Relaxed structures from a DFT study of Si in place of Hf paired with a vacancy of O at the 180° domain wall on (010) in polar orthorhombic (Pca21) Hf0.5Zr0.5O2

They can include metastable forms and reference structures, such as a clean host or a free molecule. Learned potentials proposed many of the starting structures, and made any amorphous part.

The defect with the wall at one place (Hf35O143SiZr36), relaxed in r2SCAN+rVV10:
215
Lattice="5.0629 5.2509 0 -5.0629 5.2509 0 -0.0001 0.0004 45.5355" pbc="T T T"
O -1.213 4.138 0.007
O 3.85 4.138 0.007
O -3.783 6.351 0.006
O 1.279 6.351 0.006
Hf 0.073 2.583 1.195
Zr -2.425 5.369 1.217
Zr 2.637 5.369 1.217
Hf 0.073 7.834 1.195
O 1.788 1.968 2.237
O 1.788 7.219 2.236
O -0.736 0.829 2.271
O -0.736 6.08 2.271
O -0.812 3.48 2.793
O -3.344 4.565 2.841
O 1.719 4.565 2.841
O -0.812 8.731 2.793
Zr -2.535 2.813 3.874
Zr 2.528 2.813 3.874
Hf -0.007 5.149 3.888
Hf -0.007 10.399 3.888
O -1.256 1.471 4.9
O -3.802 6.489 4.899
O 1.261 6.489 4.899
O -1.256 6.722 4.9
O -1.247 4.091 5.25
O 3.816 4.091 5.25
O 1.267 3.867 5.251
O 1.267 9.118 5.251
Hf -0.005 2.509 6.244
Hf -0.005 7.76 6.244
Zr -2.536 5.441 6.253
Zr 2.527 5.441 6.253
O 1.79 1.975 7.249
O 1.791 7.226 7.249
O -0.73 0.771 7.274
O -0.73 6.022 7.275
O -0.732 3.388 7.93
O -0.732 8.639 7.93
O -3.273 4.605 7.958
O 1.79 4.605 7.958
Zr -2.551 2.814 8.934
Zr 2.512 2.814 8.935
Hf -0.022 5.124 8.94
Hf -0.022 10.375 8.94
O -1.286 1.451 9.957
O -3.832 6.482 9.957
O 1.23 6.483 9.957
O -1.286 6.702 9.958
O 1.238 3.845 10.307
O -1.277 4.092 10.304
O 3.786 4.091 10.304
O 1.238 9.096 10.307
Hf -0.051 2.508 11.293
Zr -2.581 5.416 11.318
Zr 2.482 5.416 11.318
Hf -0.051 7.759 11.293
O 1.645 1.906 12.37
O -0.883 6.102 12.423
O 4.181 6.101 12.422
O 1.645 7.157 12.37
O -0.807 3.436 12.921
O -0.806 8.687 12.922
O -3.338 4.574 12.97
O 1.725 4.574 12.97
Zr -2.483 2.705 13.961
Zr 2.581 2.705 13.961
Hf -0.006 5.163 13.993
Hf -0.006 10.415 13.994
O -1.328 1.449 15.192
O 1.204 3.659 15.185
O -1.306 4.152 15.234
O 3.757 4.152 15.235
O 1.178 6.364 15.249
O -1.328 6.699 15.195
O 1.204 8.911 15.187
O -3.885 6.363 15.251
Hf -0.112 2.656 16.411
Zr -2.692 5.107 16.437
Zr 2.369 5.108 16.436
Hf -0.112 7.907 16.412
O -1.853 3.237 17.448
O 0.676 4.394 17.491
O -1.854 8.488 17.45
O 0.679 9.642 17.495
O 0.724 1.737 18.022
O 0.722 6.987 18.023
O -1.804 5.895 18.071
O 3.26 5.898 18.067
Hf -0.083 5.309 19.115
Hf 4.979 5.315 19.111
Zr -2.617 7.651 19.089
Zr 2.446 7.652 19.088
O 1.15 3.73 20.112
O -1.365 3.962 20.117
O 3.701 3.969 20.114
O 1.151 8.988 20.122
O -3.922 6.368 20.48
O 1.143 6.374 20.473
O -1.373 6.579 20.474
O 3.691 6.585 20.47
Hf -0.112 2.693 21.47
Zr -2.648 4.997 21.465
Zr 2.418 5.007 21.469
Hf -0.12 7.953 21.457
O -1.951 8.452 22.443
O -1.935 3.208 22.467
O 0.572 4.448 22.459
O 0.588 9.681 22.506
O 0.579 1.806 23.176
O -1.958 5.83 23.186
O 3.125 5.837 23.179
O 0.565 7.068 23.157
Hf -0.135 5.323 24.141
Hf 4.945 5.325 24.184
Zr -2.646 7.613 24.15
Zr 2.377 7.626 24.157
O 1.113 3.76 25.09
O 3.67 3.924 25.106
O -1.385 3.933 25.158
O 1.13 9.013 25.217
O 1.107 6.351 25.511
O -1.399 6.539 25.533
O 3.647 6.556 25.522
O 1.105 1.167 25.613
Hf -0.175 2.745 26.432
Zr 2.386 4.949 26.461
Hf -0.136 7.916 26.535
Zr -2.653 5.041 26.604
O -2.006 8.409 27.426
O -1.928 3.243 27.478
O 0.598 4.332 27.51
O 0.403 9.739 27.553
O 3.119 5.769 28.199
O -1.854 5.874 28.24
O 0.704 7.099 28.157
Si 4.696 5.388 28.764
Hf 0.118 5.394 29.22
Zr -2.387 7.682 29.321
Zr 2.639 7.697 29.294
O -0.993 9.423 29.931
O 1.419 3.889 30.1
O -1.109 4.03 30.165
O -3.569 3.746 30.292
O 1.378 6.437 30.54
O -1.06 6.667 30.53
O -1.192 1.454 30.658
O -3.568 6.669 30.727
Hf 0.155 2.813 31.53
Zr -2.455 5.112 31.511
Zr 2.73 5.144 31.523
Hf 0.174 8.077 31.54
O -1.688 8.579 32.397
O -4.267 4.586 32.548
O 0.869 4.565 32.522
O -1.668 3.365 32.571
O -1.702 5.977 33.227
O 0.84 7.193 33.211
O 0.78 1.968 33.288
O 3.348 5.937 33.281
Hf 0.127 0.207 34.249
Zr -2.388 2.496 34.225
Hf 0.122 5.436 34.198
Zr -2.411 7.747 34.183
O -3.682 3.878 35.207
O 1.382 3.879 35.206
O -1.129 4.066 35.222
O -1.142 9.296 35.183
O -1.139 1.426 35.62
O -3.673 6.514 35.607
O 1.363 6.493 35.588
O -1.148 6.69 35.575
Hf 0.127 2.825 36.567
Zr -2.411 5.118 36.57
Zr 2.644 5.111 36.562
Hf 0.114 8.061 36.554
O -1.705 3.329 37.566
O 0.819 4.549 37.594
O -4.254 4.552 37.581
O -1.709 8.576 37.553
O 0.788 1.926 38.265
O 3.325 5.945 38.289
O -1.726 5.954 38.285
O 0.788 7.177 38.257
Zr 2.61 7.739 39.249
Hf 0.078 0.177 39.257
Hf 0.081 5.431 39.264
Zr -2.453 7.744 39.251
O 1.331 3.847 40.277
O -1.182 4.066 40.274
O 3.88 4.064 40.272
O 1.33 9.098 40.273
O -1.194 1.448 40.629
O -3.739 6.461 40.625
O 1.322 6.462 40.627
O -1.194 6.7 40.627
Hf 0.083 2.787 41.614
Zr -2.451 5.122 41.627
Zr 2.613 5.121 41.629
Hf 0.083 8.039 41.614
O -1.625 3.384 42.693
O -4.156 4.439 42.743
O 0.908 4.438 42.745
O -1.624 8.636 42.693
O 0.798 1.848 43.246
O 0.798 7.1 43.246
O -1.726 5.973 43.282
O 3.337 5.973 43.283
Hf -0.016 0.099 44.305
Hf -0.016 5.351 44.305
Zr -2.584 7.821 44.279
Zr 2.48 7.821 44.279
O -1.239 1.587 45.514
O 1.299 3.8 45.53
O -1.24 6.839 45.513
O 1.298 9.051 45.529

The defect with the wall at one place (Hf35O143SiZr36), relaxed in r2SCAN+rVV10:
215
Lattice="5.0629 5.2509 0 -5.0629 5.2509 0 -0.0001 0.0004 45.5355" pbc="T T T"
O -1.274 4.09 0.02
O 3.789 4.09 0.019
O -3.828 6.302 0.027
O 1.236 6.302 0.026
Hf 0.028 2.546 1.215
Zr -2.463 5.328 1.241
Zr 2.602 5.329 1.241
Hf 0.026 7.796 1.214
O 1.736 1.928 2.26
O -0.789 6.061 2.295
O 4.271 6.064 2.301
O 1.739 7.184 2.255
O -0.863 3.468 2.791
O -3.39 4.523 2.846
O 1.666 4.52 2.836
O -0.859 8.72 2.789
Zr -2.556 2.778 3.887
Zr 2.508 2.778 3.888
Hf -0.031 5.123 3.903
Hf -0.027 10.382 3.91
O -1.262 1.466 4.93
O -3.814 6.449 4.934
O 1.252 6.448 4.911
O -1.271 6.704 4.922
O 1.248 3.821 5.244
O 3.797 4.085 5.244
O -1.262 4.077 5.257
O 1.255 9.081 5.259
Hf -0.025 2.506 6.276
Zr -2.546 5.406 6.282
Zr 2.507 5.417 6.273
Hf -0.008 7.735 6.265
O 1.696 1.884 7.332
O -0.796 6.029 7.317
O 1.738 7.176 7.309
O 4.237 6.057 7.353
O -0.77 3.377 7.939
O 1.725 4.529 7.892
O -0.754 8.654 7.876
O -3.286 4.545 7.972
Zr 2.551 2.802 8.924
Hf 0.05 10.42 8.913
Zr -2.509 2.756 8.998
Hf 0.003 5.134 8.953
O 1.271 6.392 10.023
O -1.271 6.747 10.024
O 3.773 4.231 10.099
O -3.858 6.42 10.13
O -1.294 1.557 10.218
O 1.267 3.765 10.246
O -1.28 4.211 10.262
O 1.241 9.011 10.346
Hf -0.076 7.771 11.32
Zr -2.643 5.335 11.425
Zr 2.585 5.312 11.411
Hf 0.02 2.634 11.46
O -1.412 8.85 12.405
O 1.42 6.975 12.523
O -1.231 6.301 12.629
O -0.858 0.935 12.718
O -1.321 3.648 12.747
O 1.205 4.269 12.707
O -3.922 4.502 12.997
Zr 2.454 2.706 13.739
Si 0.005 0.11 13.888
Hf -0.086 5.229 13.942
Zr -2.687 2.817 14.031
O 1.001 1.098 14.829
O 4.014 4.498 14.85
O 1.162 6.379 15.06
O -1.406 6.918 15.116
O -1.49 1.776 15.239
O 1.393 3.774 15.258
O -1.196 4.263 15.299
O 1.363 9.016 15.528
Hf -0.01 2.607 16.341
Zr 2.636 5.401 16.294
Zr -2.614 5.443 16.352
Hf 0.024 7.696 16.402
O 1.715 1.92 17.304
O -0.717 0.791 17.357
O -0.834 6.033 17.418
O 1.708 7.094 17.445
O -0.885 8.747 17.852
O -0.809 3.409 17.997
O 1.695 4.535 17.956
O -3.311 4.571 18.064
Zr -2.571 2.803 19.037
Zr 2.476 2.813 18.984
Hf -0.029 5.127 19.021
Hf -0.033 10.391 19.02
O -1.281 1.446 20.022
O -3.833 6.494 20.007
O -1.286 6.718 20.015
O 1.23 6.466 20.055
O 3.777 4.063 20.339
O 1.243 3.851 20.375
O -1.274 4.075 20.401
O 1.224 9.109 20.403
Hf -0.029 2.497 21.377
Zr -2.562 5.442 21.379
Zr 2.512 5.424 21.387
Hf -0.034 7.735 21.379
O 1.777 1.971 22.368
O -0.752 6.008 22.403
O 4.328 6.003 22.389
O 1.78 7.215 22.38
O -0.749 8.639 23.048
O -0.732 3.374 23.066
O -3.275 4.598 23.084
O 1.777 4.593 23.083
Zr -2.554 2.807 24.065
Zr 2.506 2.806 24.066
Hf -0.027 5.119 24.074
Hf -0.022 10.37 24.071
O -1.278 1.446 25.077
O -3.826 6.48 25.077
O 1.236 6.478 25.08
O -1.279 6.701 25.079
O 1.24 3.845 25.432
O -1.277 4.085 25.432
O 3.786 4.083 25.425
O 1.238 9.097 25.429
Hf -0.04 2.505 26.425
Zr -2.569 5.419 26.445
Zr 2.495 5.417 26.443
Hf -0.039 7.756 26.425
O 1.672 1.913 27.488
O -0.858 6.095 27.54
O 4.206 6.094 27.537
O 1.673 7.164 27.488
O -0.778 8.686 28.05
O -0.777 3.434 28.052
O -3.313 4.574 28.09
O 1.751 4.574 28.091
Zr -2.462 2.713 29.094
Zr 2.601 2.713 29.094
Hf 0.026 5.176 29.12
Hf 0.026 10.427 29.12
O -1.279 1.468 30.317
O 1.237 3.683 30.313
O -3.833 6.386 30.349
O 1.23 6.386 30.35
O -1.279 6.72 30.317
O 1.237 8.935 30.312
O -1.278 4.172 30.351
O 3.785 4.171 30.351
Hf -0.07 2.68 31.54
Hf -0.07 7.931 31.54
Zr -2.645 5.142 31.565
Zr 2.418 5.141 31.565
O -1.795 3.281 32.572
O 0.732 4.422 32.612
O -1.795 8.532 32.573
O 0.732 9.673 32.612
O 0.807 1.764 33.128
O 0.806 7.015 33.128
O -1.723 5.941 33.177
O 3.34 5.941 33.177
Hf -0.009 0.099 34.235
Hf -0.008 5.35 34.235
Zr -2.542 7.688 34.216
Zr 2.521 7.688 34.216
O 1.231 3.772 35.236
O -1.285 4.009 35.234
O 3.778 4.009 35.234
O 1.231 9.023 35.236
O -1.286 1.376 35.587
O -3.834 6.407 35.586
O 1.229 6.407 35.586
O -1.286 6.627 35.587
Hf -0.023 2.735 36.588
Zr -2.556 5.05 36.594
Zr 2.507 5.05 36.595
Hf -0.023 7.986 36.588
O -1.828 3.261 37.582
O 0.693 4.472 37.608
O -1.828 8.512 37.582
O 0.694 9.723 37.608
O 0.692 1.847 38.266
O -1.829 5.886 38.292
O 3.234 5.886 38.292
O 0.692 7.098 38.266
Hf -0.023 0.11 39.283
Hf -0.023 5.361 39.283
Zr -2.556 7.674 39.276
Zr 2.507 7.674 39.275
O 1.231 3.78 40.288
O -1.284 4 40.288
O 3.779 4 40.287
O 1.231 9.031 40.289
O -1.286 1.383 40.64
O -3.833 6.396 40.638
O 1.23 6.396 40.638
O -1.286 6.634 40.64
Hf -0.007 2.722 41.635
Hf -0.007 7.973 41.635
Zr -2.541 5.061 41.654
Zr 2.522 5.061 41.654
O -1.719 3.315 42.698
O 0.81 4.386 42.747
O -1.719 8.566 42.697
O 0.811 9.636 42.747
O 0.733 1.794 43.261
O -1.795 5.905 43.3
O 3.268 5.905 43.301
O 0.732 7.045 43.262
Zr 2.42 2.511 44.304
Hf -0.07 5.302 44.33
Hf 4.993 5.302 44.329
Zr 2.42 7.762 44.305
O -1.279 1.541 45.526
O 1.235 3.753 45.525
O -1.281 6.792 45.525
O 1.236 9.005 45.528

The defect with the wall at one place (Hf35O143SiZr36), relaxed in r2SCAN+rVV10:
215
Lattice="5.0629 5.2509 0 -5.0629 5.2509 0 -0.0001 0.0004 45.5355" pbc="T T T"
O 1.261 3.782 -0.001
O -1.251 4.119 0.01
O 3.812 4.119 0.01
O -3.823 6.333 0.009
O 1.24 6.333 0.01
O 1.26 9.033 -0.001
Hf 0.034 2.565 1.199
Zr -2.465 5.351 1.22
Zr 2.598 5.351 1.22
Hf 0.034 7.816 1.199
O 1.749 1.949 2.24
O 1.749 7.2 2.24
O -0.775 0.811 2.275
O -0.775 6.062 2.275
O -0.851 3.462 2.797
O -3.382 4.547 2.845
O 1.681 4.547 2.845
O -0.85 8.713 2.797
Zr -2.574 2.796 3.878
Zr 2.489 2.795 3.878
Hf -0.045 5.131 3.892
Hf -0.045 10.382 3.892
O -1.294 1.453 4.904
O -3.84 6.471 4.902
O 1.223 6.471 4.902
O -1.295 6.704 4.904
O 1.229 3.849 5.255
O -1.285 4.074 5.253
O 3.778 4.074 5.253
O 1.229 9.1 5.255
Hf -0.043 2.491 6.247
Hf -0.043 7.742 6.248
Zr -2.574 5.424 6.256
Zr 2.489 5.424 6.256
O 1.752 1.957 7.253
O -0.767 6.005 7.279
O 4.296 6.004 7.278
O 1.753 7.208 7.252
O -0.77 3.37 7.934
O -0.769 8.621 7.935
O -3.31 4.588 7.962
O 1.753 4.587 7.961
Zr -2.589 2.797 8.938
Zr 2.475 2.796 8.938
Hf -0.059 5.107 8.943
Hf -0.059 10.358 8.944
O -1.323 1.435 9.96
O -3.869 6.465 9.963
O 1.193 6.466 9.959
O -1.323 6.684 9.962
O 1.201 3.827 10.31
O -1.314 4.074 10.307
O 3.749 4.074 10.307
O 1.202 9.079 10.312
Hf -0.089 2.492 11.296
Zr -2.616 5.398 11.323
Zr 2.445 5.4 11.32
Hf -0.087 7.742 11.296
O 1.604 1.886 12.379
O -0.918 6.086 12.428
O 4.143 6.085 12.425
O 1.611 7.143 12.37
O -0.847 3.419 12.924
O -0.84 8.673 12.925
O -3.372 4.56 12.98
O 1.688 4.558 12.97
Zr -2.521 2.685 13.966
Zr 2.548 2.689 13.96
Hf -0.044 5.141 14
Hf -0.041 10.402 13.996
O -1.363 1.433 15.194
O 1.167 3.634 15.18
O -1.343 4.127 15.241
O 3.725 4.137 15.236
O 1.143 6.348 15.247
O -1.365 6.677 15.192
O 1.167 8.894 15.196
O -3.928 6.339 15.273
Hf -0.143 2.633 16.422
Zr -2.732 5.079 16.442
Zr 2.339 5.093 16.44
Hf -0.156 7.89 16.407
O -1.905 8.461 17.435
O -1.883 3.219 17.466
O 0.63 4.386 17.465
O 0.649 9.615 17.526
O 0.68 6.974 18.018
O 0.686 1.723 18.052
O -1.85 5.877 18.071
O 3.234 5.879 18.065
Hf -0.122 5.295 19.092
Hf 4.957 5.305 19.142
Zr -2.633 7.627 19.091
Zr 2.385 7.642 19.096
O 1.11 3.727 20.062
O -1.385 3.95 20.134
O 3.667 3.942 20.077
O 1.129 8.982 20.189
O 1.104 6.33 20.447
O -1.401 6.547 20.468
O 3.644 6.568 20.457
O 1.101 1.143 20.56
Hf -0.177 2.729 21.397
Zr 2.381 4.95 21.425
Hf -0.139 7.901 21.497
Zr -2.653 5.036 21.563
O -1.919 3.239 22.446
O -1.999 8.406 22.391
O 0.606 4.32 22.476
O 0.416 9.721 22.52
O 3.143 5.769 23.149
O 0.725 7.079 23.104
O -1.838 5.873 23.189
Si 4.711 5.374 23.725
Hf 0.119 5.386 24.179
Zr -2.39 7.675 24.279
Zr 2.642 7.69 24.255
O -0.991 9.417 24.892
O 1.421 3.882 25.063
O -1.108 4.025 25.128
O -3.569 3.739 25.252
O 1.38 6.429 25.498
O -1.059 6.663 25.486
O -1.189 1.448 25.616
O -3.566 6.662 25.691
Hf 0.157 2.807 26.492
Zr -2.454 5.105 26.473
Zr 2.732 5.138 26.482
Hf 0.175 8.07 26.5
O -1.687 8.573 27.357
O -1.667 3.357 27.532
O -4.266 4.579 27.508
O 0.87 4.559 27.482
O 3.35 5.93 28.241
O -1.699 5.97 28.187
O 0.842 7.186 28.171
O 0.781 1.962 28.251
Zr -2.409 7.74 29.144
Hf 0.13 0.201 29.21
Zr -2.385 2.489 29.186
Hf 0.126 5.431 29.158
O -1.14 9.288 30.141
O -3.679 3.873 30.165
O 1.385 3.874 30.164
O -1.126 4.058 30.18
O -1.146 6.681 30.537
O -1.136 1.416 30.582
O -3.67 6.51 30.569
O 1.365 6.489 30.55
Hf 0.128 2.82 31.526
Zr -2.409 5.109 31.529
Zr 2.645 5.103 31.521
Hf 0.115 8.057 31.514
O -1.716 3.315 32.516
O -4.266 4.554 32.531
O 0.808 4.551 32.544
O -1.719 8.563 32.504
O 0.786 1.925 33.232
O 0.785 7.176 33.224
O -1.728 5.941 33.251
O 3.323 5.932 33.257
Hf 0.089 0.178 34.219
Hf 0.092 5.432 34.226
Zr -2.441 7.73 34.212
Zr 2.622 7.726 34.211
O 1.342 3.858 35.212
O -1.173 4.042 35.209
O 3.889 4.04 35.208
O 1.341 9.108 35.208
O -1.183 1.415 35.6
O -3.728 6.482 35.597
O 1.334 6.483 35.6
O -1.183 6.667 35.599
Hf 0.079 2.799 36.565
Zr -2.454 5.097 36.568
Zr 2.61 5.097 36.569
Hf 0.08 8.051 36.565
O -1.746 3.309 37.564
O -4.287 4.532 37.592
O 0.777 4.531 37.593
O -1.745 8.561 37.564
O 0.75 1.907 38.264
O -1.769 5.932 38.289
O 3.293 5.931 38.29
O 0.75 7.158 38.264
Hf 0.041 0.16 39.263
Hf 0.041 5.411 39.263
Zr -2.492 7.723 39.253
Zr 2.571 7.723 39.253
O 1.292 3.828 40.28
O -1.222 4.047 40.277
O 3.841 4.047 40.277
O 1.292 9.08 40.279
O -1.233 1.43 40.632
O -3.779 6.443 40.629
O 1.284 6.443 40.629
O -1.234 6.681 40.631
Hf 0.044 2.769 41.618
Zr -2.49 5.103 41.631
Zr 2.573 5.103 41.631
Hf 0.044 8.02 41.618
O -1.664 3.366 42.696
O -4.195 4.42 42.748
O 0.868 4.42 42.748
O -1.664 8.617 42.697
O 0.759 1.831 43.25
O 0.759 7.082 43.25
O -1.766 5.955 43.286
O 3.297 5.955 43.286
Hf -0.056 0.082 44.308
Zr 2.44 2.552 44.283
Hf -0.056 5.333 44.308
Zr 2.44 7.803 44.283
O -1.279 1.569 45.518
O -1.279 6.82 45.518

The defect with the wall at one place (Hf35O143SiZr36), relaxed in r2SCAN+rVV10:
215
Lattice="5.0629 5.2509 0 -5.0629 5.2509 0 -0.0001 0.0004 45.5355" pbc="T T T"
O -3.786 6.337 -0.002
O 1.276 6.337 -0.002
Hf 0.076 2.558 1.204
Zr -2.433 5.35 1.222
Zr 2.63 5.35 1.222
Hf 0.076 7.809 1.204
O 1.79 1.938 2.239
O 1.79 7.189 2.239
O -0.732 0.796 2.269
O -0.732 6.047 2.269
O -0.809 3.454 2.792
O -3.339 4.529 2.84
O 1.724 4.529 2.84
O -0.809 8.705 2.792
Zr -2.521 2.78 3.885
Zr 2.542 2.78 3.885
Hf 0.006 5.119 3.895
Hf 0.006 10.37 3.895
O -1.231 1.439 4.902
O -3.776 6.453 4.899
O 1.287 6.453 4.899
O -1.231 6.69 4.902
O 1.286 3.836 5.254
O -1.228 4.054 5.252
O 3.835 4.054 5.252
O 1.286 9.087 5.254
Hf 0.027 2.468 6.255
Zr -2.506 5.408 6.265
Zr 2.557 5.408 6.265
Hf 0.027 7.719 6.255
O 1.839 1.946 7.245
O 1.839 7.197 7.244
O -0.679 0.721 7.27
O -0.679 5.972 7.27
O -0.688 3.345 7.941
O -0.688 8.596 7.941
O -3.227 4.566 7.97
O 1.836 4.566 7.969
Zr -2.511 2.776 8.952
Zr 2.552 2.775 8.952
Hf 0.017 5.077 8.956
Hf 0.017 10.328 8.956
O -1.234 1.393 9.942
O -3.78 6.454 9.941
O 1.283 6.454 9.939
O -1.235 6.644 9.942
O 1.282 3.827 10.325
O -1.232 4.017 10.325
O 3.831 4.017 10.325
O 1.283 9.079 10.326
Hf 0.021 2.44 11.303
Zr -2.512 5.391 11.315
Zr 2.551 5.391 11.315
Hf 0.02 7.692 11.304
O 1.837 1.923 12.297
O -0.679 5.949 12.32
O 4.38 5.952 12.324
O 1.838 7.176 12.294
O -0.679 3.32 12.996
O -3.215 4.548 13.025
O 1.844 4.547 13.021
O -0.676 8.57 12.996
Zr -2.5 2.75 14.001
Zr 2.563 2.751 14.003
Hf 0.025 5.055 14.003
Hf 0.026 10.31 14.008
O -1.225 1.383 15.013
O -3.773 6.42 15.012
O 1.291 6.421 15.001
O -1.23 6.626 15.004
O 1.288 3.785 15.365
O -1.224 4.01 15.372
O 3.837 4.016 15.366
O 1.292 9.04 15.372
Hf 0.015 2.439 16.367
Zr -2.515 5.353 16.377
Zr 2.541 5.363 16.377
Hf 0.026 7.675 16.357
O 1.744 1.83 17.421
O -0.767 5.979 17.424
O 1.763 7.107 17.415
O 4.28 5.996 17.458
O -0.71 3.312 18.029
O 1.795 4.476 18.012
O -0.709 8.586 17.987
O -3.244 4.478 18.058
Hf 0.058 5.087 19.048
Zr -2.444 7.957 19.029
Hf 0.094 10.336 19.018
Zr -2.44 2.674 19.091
O 3.836 4.15 20.248
O -3.812 6.323 20.231
O 1.312 6.295 20.179
O -1.209 6.712 20.177
O -1.263 1.454 20.337
O 1.31 3.669 20.334
O -1.25 4.159 20.299
O 1.286 8.888 20.403
Hf 0.057 2.55 21.532
Zr -2.613 5.186 21.549
Zr 2.563 5.181 21.514
Hf -0.044 7.767 21.491
O -1.506 8.719 22.531
O -1.458 3.469 22.666
O 1.119 4.119 22.77
O -1.284 6.187 22.815
O 1.329 6.775 22.759
O -4.091 4.353 22.905
O 4.058 6.111 22.997
Zr -2.644 7.731 23.858
Si -5.029 5.221 23.977
Hf 0.06 5.281 24.049
Zr 2.615 7.76 24.139
O -3.952 6.142 24.867
O 4.117 4.339 25.016
O -1.198 4.207 25.189
O 1.387 3.653 25.256
O 1.189 6.319 25.351
O -1.417 6.808 25.388
O 1.484 8.817 25.39
O -1.365 1.601 25.609
Zr -2.634 5.199 26.432
Zr 2.618 5.168 26.445
Hf -0.035 8.007 26.443
Hf -0.064 2.923 26.548
O -1.735 8.696 27.432
O -4.356 4.586 27.477
O 0.812 4.592 27.529
O -1.731 3.528 27.582
O 0.867 1.87 27.979
O -1.717 6.075 28.09
O 0.785 7.204 28.104
O 3.304 6.052 28.162
Hf 0.011 0.214 29.142
Hf 0.009 5.479 29.141
Zr -2.495 7.795 29.112
Zr 2.54 7.795 29.163
O 1.262 3.883 30.138
O 3.809 4.111 30.133
O 1.256 9.153 30.148
O -1.251 4.134 30.18
O -1.251 1.488 30.525
O -3.8 6.537 30.466
O 1.253 6.525 30.52
O -1.263 6.749 30.505
Hf 0.011 2.86 31.507
Zr -2.533 5.17 31.512
Zr 2.538 5.152 31.507
Hf 0.006 8.101 31.51
O -1.812 3.37 32.501
O -4.357 4.595 32.513
O 0.722 4.589 32.523
O -1.809 8.615 32.491
O 0.725 1.954 33.184
O -1.798 5.989 33.218
O 3.256 5.985 33.219
O 0.711 7.215 33.199
Hf 0.012 0.22 34.208
Hf 0.016 5.47 34.21
Zr -2.515 7.77 34.199
Zr 2.546 7.77 34.197
O 1.268 3.892 35.191
O -1.246 4.085 35.193
O 3.816 4.083 35.19
O 1.267 9.146 35.189
O -1.249 1.457 35.574
O -3.795 6.518 35.571
O 1.268 6.517 35.576
O -1.25 6.708 35.576
Hf 0.017 2.834 36.557
Zr -2.518 5.136 36.56
Zr 2.546 5.135 36.561
Hf 0.018 8.085 36.557
O -1.801 3.345 37.546
O -1.8 8.596 37.546
O -4.34 4.565 37.574
O 0.724 4.564 37.575
O 0.714 1.939 38.244
O 0.713 7.191 38.245
O -1.805 5.964 38.271
O 3.258 5.965 38.27
Zr -2.523 7.753 39.248
Zr 2.54 7.753 39.248
Hf 0.008 0.192 39.258
Hf 0.008 5.443 39.258
O 1.263 3.857 40.264
O -1.25 4.075 40.262
O 3.813 4.075 40.262
O 1.263 9.108 40.264
O -1.254 1.458 40.616
O -3.799 6.471 40.614
O 1.264 6.471 40.614
O -1.254 6.709 40.617
Hf 0.028 2.792 41.617
Zr -2.508 5.13 41.627
Zr 2.555 5.13 41.627
Hf 0.028 8.043 41.617
O -1.687 3.383 42.677
O -4.217 4.455 42.724
O 0.846 4.455 42.724
O -1.687 8.634 42.677
O 0.765 1.863 43.245
O 0.765 7.114 43.245
O -1.757 5.973 43.276
O 3.306 5.973 43.276
Hf -0.043 0.102 44.308
Zr 2.465 2.561 44.29
Hf -0.043 5.353 44.308
Zr 2.465 7.812 44.29
O -1.246 1.574 45.516
O 1.276 3.788 45.53
O -1.239 4.123 45.522
O 3.824 4.123 45.522
O -1.246 6.825 45.517
O 1.276 9.039 45.53
